Relaxed structures from a DFT study of these cases:
- MoO2Cl2 adsorbed on a full inhibitor layer of hexanethiol (bound by HexSH → C6H13S* + ½ H2; 5.6 per nm²) on bare TiN(100)
- the reaction [C6H13S]* + MoO2Cl2 → Cl* + [C6H13S]MoO2Cl at a full inhibitor layer of hexanethiol (bound by HexSH → C6H13S* + ½ H2; 5.6 per nm²) on bare TiN(100)
- the reaction MoO2Cl2 → MoO2Cl* + Cl* at a full inhibitor layer of hexanethiol (bound by HexSH → C6H13S* + ½ H2; 5.6 per nm²) on bare TiN(100)
- MoO2Cl2 adsorbed on a full inhibitor layer of hexanethiol (bound by HexSH → C6H13S* + ½ H2; 5.6 per nm²), less one molecule per cell, on bare TiN(100)
- the reaction [C6H13S]* + MoO2Cl2 → Cl* + [C6H13S]MoO2Cl at a full inhibitor layer of hexanethiol (bound by HexSH → C6H13S* + ½ H2; 5.6 per nm²), less one molecule per cell, on bare TiN(100)

They can include metastable forms and reference structures, such as a clean host or a free molecule. Learned potentials proposed many of the starting structures, and made any amorphous part.

A slab (C54Cl2H117MoN80O2S9Ti80), relaxed in r2SCAN+rVV10 with the first 80 atoms held:
345
Lattice="13.3585 0 0 0 13.3585 0 0 0 30" pbc="T T F"
N 0 0 6
N 6.679 0 6
Ti 4.676 0.668 6
Ti 11.355 0.668 6
N 2.672 1.336 6
N 9.351 1.336 6
Ti 0.668 2.004 6
Ti 7.347 2.004 6
N 5.343 2.672 6
N 12.023 2.672 6
Ti 3.34 3.34 6
Ti 10.019 3.34 6
N 1.336 4.008 6
N 8.015 4.008 6
Ti 6.011 4.676 6
Ti 12.691 4.676 6
N 4.008 5.343 6
N 10.687 5.343 6
Ti 2.004 6.011 6
Ti 8.683 6.011 6
N 0 6.679 6
N 6.679 6.679 6
Ti 4.676 7.347 6
Ti 11.355 7.347 6
N 2.672 8.015 6
N 9.351 8.015 6
Ti 0.668 8.683 6
Ti 7.347 8.683 6
N 5.343 9.351 6
N 12.023 9.351 6
Ti 3.34 10.019 6
Ti 10.019 10.019 6
N 1.336 10.687 6
N 8.015 10.687 6
Ti 6.011 11.355 6
Ti 12.691 11.355 6
N 4.008 12.023 6
N 10.687 12.023 6
Ti 2.004 12.691 6
Ti 8.683 12.691 6
Ti 0 0 8.112
Ti 6.679 0 8.112
N 4.676 0.668 8.112
N 11.355 0.668 8.112
Ti 2.672 1.336 8.112
Ti 9.351 1.336 8.112
N 0.668 2.004 8.112
N 7.347 2.004 8.112
Ti 5.343 2.672 8.112
Ti 12.023 2.672 8.112
N 3.34 3.34 8.112
N 10.019 3.34 8.112
Ti 1.336 4.008 8.112
Ti 8.015 4.008 8.112
N 6.011 4.676 8.112
N 12.691 4.676 8.112
Ti 4.008 5.343 8.112
Ti 10.687 5.343 8.112
N 2.004 6.011 8.112
N 8.683 6.011 8.112
Ti 0 6.679 8.112
Ti 6.679 6.679 8.112
N 4.676 7.347 8.112
N 11.355 7.347 8.112
Ti 2.672 8.015 8.112
Ti 9.351 8.015 8.112
N 0.668 8.683 8.112
N 7.347 8.683 8.112
Ti 5.343 9.351 8.112
Ti 12.023 9.351 8.112
N 3.34 10.019 8.112
N 10.019 10.019 8.112
Ti 1.336 10.687 8.112
Ti 8.015 10.687 8.112
N 6.011 11.355 8.112
N 12.691 11.355 8.112
Ti 4.008 12.023 8.112
Ti 10.687 12.023 8.112
N 2.004 12.691 8.112
N 8.683 12.691 8.112
Ti 4.681 0.676 10.216
Ti 11.343 0.66 10.229
Ti 0.681 2.013 10.222
Ti 7.336 1.995 10.227
Ti 10.033 3.341 10.219
Ti 3.335 3.357 10.238
Ti 5.994 4.692 10.238
Ti 12.685 4.677 10.235
Ti 2.045 6.016 10.249
Ti 8.671 5.996 10.232
Ti 11.362 7.35 10.217
Ti 0.655 8.656 10.236
Ti 7.338 8.683 10.235
N 5.344 9.347 10.243
Ti 3.355 10.009 10.212
Ti 10.005 10.005 10.232
N 1.336 10.681 10.249
Ti 5.999 11.359 10.205
Ti 12.684 11.364 10.21
Ti 1.992 12.703 10.223
Ti 8.698 12.692 10.22
N 13.351 0.01 10.259
N 2.677 1.34 10.272
N 9.346 1.341 10.26
N 5.339 2.678 10.253
N 12.029 2.662 10.267
N 1.333 4.019 10.268
N 8.012 3.994 10.275
N 4.017 5.341 10.279
N 10.683 5.347 10.258
N 0.008 6.665 10.28
N 6.677 6.683 10.266
Ti 4.666 7.332 10.275
N 2.672 8.019 10.27
N 9.347 8.003 10.274
N 12.019 9.355 10.262
N 8.01 10.689 10.265
N 3.994 12.032 10.254
N 10.687 12.009 10.264
N 6.685 13.349 10.263
N 2.047 6.033 12.244
N 11.406 7.378 12.242
N 12.741 11.386 12.242
N 11.288 0.63 12.283
N 4.73 0.685 12.258
N 0.727 2.032 12.261
N 7.29 1.957 12.28
N 3.284 3.34 12.327
N 10.074 3.362 12.256
N 12.618 4.636 12.284
N 6.043 4.694 12.272
N 8.642 5.966 12.288
Ti 9.368 7.986 12.348
N 0.605 8.668 12.316
N 7.376 8.698 12.335
N 9.953 9.983 12.294
N 3.342 10.055 12.263
Ti 1.334 10.681 12.254
N 5.948 11.355 12.252
N 1.931 12.668 12.278
N 8.748 12.717 12.251
Ti 13.346 0.027 12.37
Ti 2.672 1.298 12.373
Ti 9.348 1.344 12.378
Ti 5.343 2.635 12.362
Ti 12.037 2.646 12.367
Ti 1.322 4.033 12.389
Ti 8.043 3.962 12.369
Ti 10.683 5.351 12.386
Ti 13.349 6.646 12.39
Ti 6.713 6.678 12.382
N 4.678 7.352 12.361
Ti 2.655 8.033 12.446
Ti 5.365 9.442 12.388
Ti 12.022 9.366 12.378
Ti 8.024 10.698 12.374
Ti 10.708 11.987 12.364
Ti 3.977 12.064 12.361
Ti 6.704 13.318 12.369
Ti 4.054 5.23 12.747
O 5.299 9.265 14.247
O 3.732 6.087 14.434
S 3.588 0.006 14.515
S 12.946 1.365 14.511
S 8.988 2.668 14.517
S 0.894 5.328 14.534
S 10.499 6.629 14.539
S 11.662 10.698 14.517
S 7.638 12.064 14.507
S 5.144 3.678 14.567
Mo 4.418 7.736 14.727
S 2.364 9.027 14.736
Cl 6.712 6.736 14.828
H 10.777 0.52 15.163
H 6.889 1.713 15.23
H 2.898 3.091 15.232
H 9.497 9.844 15.157
H 5.459 11.298 15.157
H 1.395 12.554 15.151
H 12.127 4.424 15.281
H 0.227 8.245 15.445
H 8.661 5.379 15.476
C 11.734 0.666 15.677
C 7.845 1.92 15.72
C 13.106 4.592 15.743
C 10.449 9.996 15.68
C 6.421 11.365 15.665
C 2.355 12.675 15.667
C 3.859 3.186 15.753
C 9.578 5.806 15.875
H 6.736 10.343 15.889
H 8.277 0.957 16.002
H 0.159 3.611 15.993
C 1.166 8.436 15.974
H 10.821 9.011 15.971
H 2.704 11.682 15.959
H 12.104 13.036 15.959
H 4.131 2.192 16.114
H 10.194 4.965 16.204
H 1.541 7.489 16.36
H 1.831 1.203 16.547
H 3.373 5.135 16.513
H 11.128 2.512 16.587
H 7.196 3.757 16.621
H 8.745 7.627 16.649
H 9.85 11.856 16.565
H 12.503 6.406 16.727
H 0.592 10.393 16.656
H 5.87 13.162 16.693
C 2.217 0.233 16.877
C 11.575 1.562 16.896
C 7.662 2.816 16.934
C 3.785 4.197 16.889
C 10.271 10.899 16.889
C 6.272 12.174 16.937
C 13.01 5.47 16.985
C 9.294 6.757 17.025
Cl 4.406 7.837 17.07
C 0.988 9.463 17.079
H 4.799 4.428 17.235
H 3.215 0.416 17.292
H 12.569 1.796 17.295
H 8.646 3.074 17.341
H 0.666 5.741 17.3
H 11.258 11.116 17.317
H 10.244 7.134 17.424
H 4.375 11.281 17.435
H 7.251 12.332 17.404
H 1.967 9.691 17.516
H 9.733 0.701 17.624
H 5.822 1.932 17.633
H 8.391 10.072 17.557
H 0.313 12.862 17.593
H 1.928 3.491 17.73
H 7.521 5.781 17.742
H 12.426 8.728 17.732
H 11.299 4.485 17.87
C 5.346 11.459 17.916
C 10.738 0.925 18.001
C 6.823 2.157 18.024
C 9.389 10.278 17.966
C 1.327 13.03 17.979
C 2.953 3.705 18.064
C 8.492 6.098 18.14
H 5.748 10.46 18.131
C 12.306 4.802 18.161
C 0.055 8.94 18.166
H 7.265 1.189 18.289
H 9.802 9.305 18.255
H 1.703 12.047 18.284
H 11.178 13.318 18.275
H 3.356 2.752 18.431
H 12.842 3.882 18.429
H 9.002 5.184 18.471
H 0.438 7.981 18.531
H 0.869 1.568 18.901
H 2.469 5.651 18.852
H 8.834 12.125 18.927
H 10.163 2.755 18.981
H 6.213 3.962 19.023
H 7.751 7.922 18.998
H 12.859 10.853 18.996
H 4.711 13.205 19.004
H 11.681 6.627 19.118
C 1.27 0.589 19.195
C 10.632 1.799 19.244
C 2.916 4.713 19.206
C 9.266 11.156 19.204
C 5.142 12.218 19.217
C 6.693 3.01 19.278
C 8.271 7.016 19.333
C 13.256 9.892 19.344
C 12.209 5.704 19.386
H 2.292 0.783 19.546
H 3.945 4.97 19.492
H 11.641 2.05 19.596
H 7.695 3.269 19.644
H 10.271 11.378 19.586
H 13.217 6.012 19.691
H 9.244 7.347 19.721
H 3.279 11.289 19.743
H 6.118 12.414 19.68
H 0.888 10.109 19.765
H 7.441 10.278 19.919
H 8.846 0.897 20.019
H 4.919 2.049 20.017
H 11.366 9.123 20.016
H 12.788 13.177 19.99
H 1.14 3.941 20.137
H 6.504 6.048 20.057
H 10.506 4.721 20.242
C 4.252 11.483 20.21
C 0.445 0.028 20.345
C 8.434 10.526 20.313
C 9.85 1.149 20.377
C 5.91 2.33 20.393
C 2.161 4.212 20.429
C 12.357 9.333 20.439
H 4.685 10.497 20.419
C 7.475 6.363 20.454
H 10.323 0.196 20.638
C 11.502 5.046 20.562
H 8.887 9.573 20.602
H 0.863 12.421 20.648
H 6.405 1.388 20.661
H 2.627 3.285 20.785
H 12.04 4.132 20.841
H 7.987 5.447 20.772
H 12.754 8.367 20.766
H 1.652 6.164 21.229
H 13.317 1.928 21.276
H 11.811 11.23 21.346
H 7.816 12.364 21.296
H 3.612 13.234 21.319
H 9.246 2.967 21.4
H 5.239 4.133 21.394
H 6.717 8.175 21.372
C 0.385 0.958 21.548
H 10.808 6.858 21.534
C 8.291 11.411 21.544
C 4.058 12.254 21.509
C 9.741 2.018 21.622
C 5.756 3.2 21.633
C 2.119 5.231 21.559
C 12.217 10.259 21.639
C 7.263 7.272 21.656
C 11.37 5.952 21.778
H 3.128 5.478 21.903
H 1.384 1.144 21.951
H 10.729 2.251 22.028
H 9.266 11.637 21.982
H 5.016 12.422 22.009
H 6.73 3.462 22.052
H 12.351 6.262 22.149
H 8.218 7.585 22.088
H 13.187 10.44 22.109
H 3.406 11.721 22.204
H 13.132 0.538 22.349
H 7.684 10.926 22.312
H 9.167 1.518 22.405
H 5.183 2.691 22.411
H 1.555 4.86 22.418
H 6.693 6.769 22.44
H 11.553 9.834 22.396
H 10.849 5.447 22.595

A slab (C54Cl2H117MoN80O2S9Ti80), relaxed in r2SCAN+rVV10 with the first 80 atoms held:
345
Lattice="13.3585 0 0 0 13.3585 0 0 0 30" pbc="T T F"
N 0 0 6
N 6.679 0 6
Ti 4.676 0.668 6
Ti 11.355 0.668 6
N 2.672 1.336 6
N 9.351 1.336 6
Ti 0.668 2.004 6
Ti 7.347 2.004 6
N 5.343 2.672 6
N 12.023 2.672 6
Ti 3.34 3.34 6
Ti 10.019 3.34 6
N 1.336 4.008 6
N 8.015 4.008 6
Ti 6.011 4.676 6
Ti 12.691 4.676 6
N 4.008 5.343 6
N 10.687 5.343 6
Ti 2.004 6.011 6
Ti 8.683 6.011 6
N 0 6.679 6
N 6.679 6.679 6
Ti 4.676 7.347 6
Ti 11.355 7.347 6
N 2.672 8.015 6
N 9.351 8.015 6
Ti 0.668 8.683 6
Ti 7.347 8.683 6
N 5.343 9.351 6
N 12.023 9.351 6
Ti 3.34 10.019 6
Ti 10.019 10.019 6
N 1.336 10.687 6
N 8.015 10.687 6
Ti 6.011 11.355 6
Ti 12.691 11.355 6
N 4.008 12.023 6
N 10.687 12.023 6
Ti 2.004 12.691 6
Ti 8.683 12.691 6
Ti 0 0 8.112
Ti 6.679 0 8.112
N 4.676 0.668 8.112
N 11.355 0.668 8.112
Ti 2.672 1.336 8.112
Ti 9.351 1.336 8.112
N 0.668 2.004 8.112
N 7.347 2.004 8.112
Ti 5.343 2.672 8.112
Ti 12.023 2.672 8.112
N 3.34 3.34 8.112
N 10.019 3.34 8.112
Ti 1.336 4.008 8.112
Ti 8.015 4.008 8.112
N 6.011 4.676 8.112
N 12.691 4.676 8.112
Ti 4.008 5.343 8.112
Ti 10.687 5.343 8.112
N 2.004 6.011 8.112
N 8.683 6.011 8.112
Ti 0 6.679 8.112
Ti 6.679 6.679 8.112
N 4.676 7.347 8.112
N 11.355 7.347 8.112
Ti 2.672 8.015 8.112
Ti 9.351 8.015 8.112
N 0.668 8.683 8.112
N 7.347 8.683 8.112
Ti 5.343 9.351 8.112
Ti 12.023 9.351 8.112
N 3.34 10.019 8.112
N 10.019 10.019 8.112
Ti 1.336 10.687 8.112
Ti 8.015 10.687 8.112
N 6.011 11.355 8.112
N 12.691 11.355 8.112
Ti 4.008 12.023 8.112
Ti 10.687 12.023 8.112
N 2.004 12.691 8.112
N 8.683 12.691 8.112
Ti 4.682 0.676 10.216
Ti 11.343 0.66 10.23
Ti 0.681 2.013 10.222
Ti 7.336 1.995 10.228
Ti 10.033 3.34 10.218
Ti 3.335 3.357 10.239
Ti 5.993 4.691 10.238
Ti 12.685 4.676 10.235
Ti 2.045 6.016 10.248
Ti 8.671 5.996 10.232
Ti 11.362 7.35 10.216
Ti 0.656 8.656 10.236
Ti 7.339 8.684 10.233
N 5.344 9.347 10.243
Ti 3.356 10.009 10.212
Ti 10.005 10.005 10.233
N 1.336 10.681 10.25
Ti 6 11.36 10.206
Ti 12.684 11.364 10.21
Ti 1.992 12.703 10.222
Ti 8.698 12.693 10.22
N 13.351 0.01 10.258
N 2.678 1.34 10.272
N 9.346 1.341 10.261
N 5.339 2.677 10.254
N 12.029 2.662 10.267
N 1.333 4.019 10.268
N 8.012 3.995 10.275
N 4.016 5.341 10.28
N 10.682 5.346 10.258
N 0.008 6.665 10.279
N 6.677 6.683 10.263
Ti 4.665 7.332 10.273
N 2.672 8.019 10.271
N 9.347 8.004 10.273
N 12.019 9.355 10.262
N 8.01 10.689 10.266
N 3.995 12.033 10.254
N 10.687 12.009 10.265
N 6.685 13.35 10.264
N 2.046 6.032 12.244
N 11.407 7.378 12.241
N 12.741 11.387 12.241
N 11.289 0.63 12.284
N 4.73 0.686 12.258
N 0.726 2.032 12.259
N 7.291 1.957 12.283
N 3.284 3.34 12.329
N 10.074 3.362 12.254
N 12.618 4.637 12.285
N 6.042 4.694 12.27
N 8.641 5.966 12.289
N 0.604 8.668 12.315
N 7.376 8.698 12.334
N 9.953 9.983 12.295
N 3.342 10.056 12.263
Ti 1.334 10.683 12.255
N 5.949 11.355 12.252
N 1.932 12.668 12.279
N 8.746 12.717 12.254
Ti 13.347 0.027 12.371
Ti 2.672 1.298 12.373
Ti 9.348 1.344 12.38
Ti 5.343 2.636 12.363
Ti 12.037 2.644 12.366
Ti 1.32 4.034 12.389
Ti 8.042 3.962 12.368
Ti 10.683 5.352 12.385
Ti 13.35 6.645 12.391
Ti 6.714 6.678 12.375
N 4.677 7.352 12.358
Ti 2.655 8.033 12.446
Ti 9.368 7.986 12.351
Ti 5.364 9.442 12.389
Ti 12.022 9.366 12.378
Ti 8.024 10.696 12.376
Ti 10.708 11.987 12.365
Ti 3.978 12.063 12.362
Ti 6.706 13.318 12.37
Ti 4.055 5.228 12.748
O 5.296 9.269 14.244
O 3.729 6.088 14.433
S 3.594 0.002 14.516
S 12.956 1.366 14.512
S 9.001 2.663 14.518
S 0.887 5.33 14.538
S 10.493 6.64 14.535
S 11.672 10.7 14.517
S 7.64 12.051 14.516
S 5.152 3.681 14.57
Mo 4.411 7.739 14.725
S 2.36 9.033 14.736
Cl 6.703 6.742 14.814
H 10.79 0.524 15.175
H 6.903 1.72 15.245
H 2.907 3.09 15.239
H 9.51 9.852 15.174
H 5.46 11.296 15.183
H 1.403 12.55 15.16
H 12.109 4.438 15.265
H 8.65 5.377 15.435
H 0.224 8.253 15.455
C 11.75 0.667 15.684
C 7.865 1.918 15.729
C 13.082 4.603 15.738
C 10.467 9.999 15.689
C 6.426 11.359 15.685
C 2.365 12.67 15.673
C 3.869 3.184 15.757
C 9.544 5.83 15.859
H 6.737 10.336 15.911
H 8.29 0.951 16.006
H 0.13 3.622 15.996
C 1.167 8.442 15.98
H 10.837 9.012 15.976
H 2.715 11.677 15.962
H 12.12 13.037 15.962
H 4.142 2.189 16.115
H 10.161 5.006 16.225
H 1.542 7.495 16.363
H 3.402 5.136 16.522
H 8.72 7.689 16.538
H 1.85 1.199 16.555
H 11.158 2.515 16.6
H 7.232 3.757 16.629
H 9.892 11.864 16.58
H 12.477 6.426 16.704
H 0.6 10.4 16.666
H 5.911 13.173 16.698
C 2.233 0.227 16.883
C 11.6 1.561 16.906
C 7.696 2.817 16.943
C 3.794 4.189 16.898
C 10.303 10.901 16.901
C 12.974 5.488 16.975
C 9.195 6.803 16.972
C 6.295 12.18 16.951
Cl 4.411 7.844 17.068
C 0.996 9.469 17.086
H 3.233 0.406 17.295
H 12.597 1.789 17.303
H 8.685 3.073 17.342
H 4.807 4.401 17.26
H 0.627 5.753 17.305
H 11.293 11.105 17.327
H 7.279 12.326 17.412
H 7.359 5.824 17.487
H 10.116 7.149 17.457
H 1.978 9.694 17.517
H 4.381 11.337 17.476
H 9.754 0.713 17.637
H 8.411 10.106 17.57
H 0.328 12.866 17.607
H 5.857 1.95 17.658
H 1.914 3.502 17.703
H 11.24 4.523 17.838
H 12.436 8.741 17.751
C 5.359 11.5 17.948
C 10.763 0.927 18.011
C 6.862 2.169 18.042
C 8.252 6.195 18.003
C 9.413 10.29 17.978
C 1.344 13.028 17.988
C 2.936 3.702 18.056
C 12.246 4.831 18.142
C 0.069 8.947 18.178
H 5.739 10.498 18.183
H 7.298 1.199 18.31
H 9.807 9.307 18.26
H 1.715 12.042 18.29
H 11.195 13.314 18.279
H 3.32 2.742 18.424
H 12.768 3.908 18.423
H 8.723 5.322 18.473
H 0.451 7.986 18.538
H 7.38 8.067 18.576
H 2.47 5.653 18.842
H 0.902 1.568 18.912
H 8.89 12.14 18.948
H 10.213 2.758 19.003
H 6.281 3.99 19.025
H 12.892 10.863 19.013
H 4.782 13.293 18.99
H 11.64 6.676 19.072
C 7.815 7.189 19.07
C 1.298 0.587 19.205
C 2.892 4.705 19.201
C 9.308 11.164 19.221
C 5.183 12.3 19.23
C 10.668 1.794 19.26
C 6.743 3.033 19.289
C 12.136 5.741 19.36
C 13.282 9.897 19.358
H 2.324 0.774 19.55
H 3.919 4.941 19.51
H 5.951 6.219 19.457
H 11.68 2.027 19.614
H 8.691 7.548 19.625
H 10.317 11.37 19.6
H 7.748 3.278 19.658
H 13.141 6.025 19.695
H 6.168 12.48 19.681
H 0.917 10.105 19.777
H 3.295 11.451 19.804
H 7.476 10.298 19.933
H 8.867 0.914 20.026
H 4.95 2.108 20.024
C 6.792 6.615 20.039
H 11.387 9.145 20.032
H 12.816 13.185 20.009
H 1.082 3.969 20.096
H 10.38 4.812 20.168
C 8.468 10.545 20.33
C 4.28 11.626 20.253
C 0.476 0.033 20.36
C 9.876 1.146 20.387
C 5.943 2.376 20.406
C 2.104 4.214 20.407
C 11.376 5.107 20.517
H 5.786 8.468 20.517
C 12.38 9.344 20.454
H 4.682 10.634 20.492
H 10.332 0.182 20.637
H 7.231 5.762 20.57
H 8.917 9.59 20.626
H 6.42 1.429 20.687
H 0.89 12.425 20.665
H 2.542 3.273 20.764
H 11.878 4.178 20.812
H 12.768 8.373 20.777
C 6.271 7.638 21.038
H 1.633 6.173 21.211
H 3.703 0.069 21.318
H 0.007 1.941 21.286
H 7.864 12.396 21.296
H 9.305 2.964 21.431
H 5.293 4.2 21.382
H 11.858 11.244 21.369
C 2.068 5.226 21.543
H 10.697 6.936 21.465
C 4.129 12.442 21.53
C 0.423 0.967 21.56
C 9.78 2.002 21.642
C 5.79 3.26 21.636
H 7.081 8.053 21.644
C 8.324 11.438 21.555
C 11.236 6.021 21.726
H 5.537 7.199 21.718
C 12.251 10.265 21.659
H 3.076 5.442 21.907
H 1.424 1.145 21.963
H 9.297 11.653 22.004
H 5.1 12.602 22.007
H 10.77 2.208 22.056
H 6.765 3.509 22.065
H 12.215 6.314 22.114
H 13.222 10.432 22.131
H 7.701 10.966 22.318
H 3.477 11.948 22.254
H 13.167 0.554 22.363
H 9.191 1.504 22.416
H 5.2 2.769 22.412
H 1.478 4.865 22.389
H 11.581 9.846 22.412
H 10.69 5.53 22.534
